Relaxed surfaces of AgLu2O4H (P21/m)

Miller indices refer to the conventional cell with roughly a = 5.9 Å, b = 3.4 Å, c = 11.2 Å, beta = 100.1°. A slab's termination, or an adsorbate's site, needn't be the most stable one. Unless it was free, the lattice is the bulk crystal's, which may come from another functional.

A (001) slab (2 Ag, 2 H, 4 Lu and 8 O atoms), relaxed in r2SCAN:
16
Lattice="3.4205 0 0 0 5.932 0 0 0 25.7114" pbc="T T F"
H 2.565 5.649 7.687
O 2.565 5.481 8.632
O 0.855 2.413 8.776
Lu 2.565 3.39 9.65
Lu 0.855 0.568 9.863
O 0.855 4.467 10.726
O 2.565 1.48 10.851
Ag 0.855 4.445 12.785
Ag 2.565 1.487 12.927
O 0.855 4.452 14.86
O 2.565 1.465 14.986
Lu 2.565 5.364 15.849
Lu 0.855 2.542 16.061
O 2.565 3.519 16.935
O 0.855 0.451 17.079
H 0.855 0.283 18.024

A (001) slab (4 Ag, 4 H, 8 Lu and 16 O atoms), relaxed in r2SCAN with the first 18 atoms held:
32
Lattice="3.4205 0 0 0 5.932 0 0 0 36.6304" pbc="T T F"
Ag 0.855 4.489 12.832
Ag 2.565 1.443 12.879
O 2.565 1.449 14.941
O 0.855 4.457 14.903
Lu 2.565 5.389 15.945
Lu 0.855 2.494 15.987
O 2.565 3.46 16.987
O 0.855 0.474 17.069
H 0.855 0.466 18.091
H 2.565 3.471 18.539
O 0.855 0.477 19.643
O 2.565 3.463 19.562
Lu 2.565 1.443 20.643
Lu 0.855 4.479 20.686
O 0.855 2.488 21.689
O 2.565 5.412 21.727
Ag 0.855 2.494 23.751
Ag 2.565 5.38 23.798
H 2.565 5.566 7.658
O 2.565 5.467 8.613
O 0.855 2.446 8.791
Lu 2.565 3.402 9.688
Lu 0.855 0.569 9.823
O 2.565 1.463 10.818
O 0.855 4.492 10.76
O 0.855 2.474 25.813
O 2.565 5.377 25.87
Lu 2.565 3.368 26.808
Lu 0.855 0.535 26.943
O 2.565 1.491 27.84
O 0.855 4.401 28.017
H 0.855 4.302 28.972
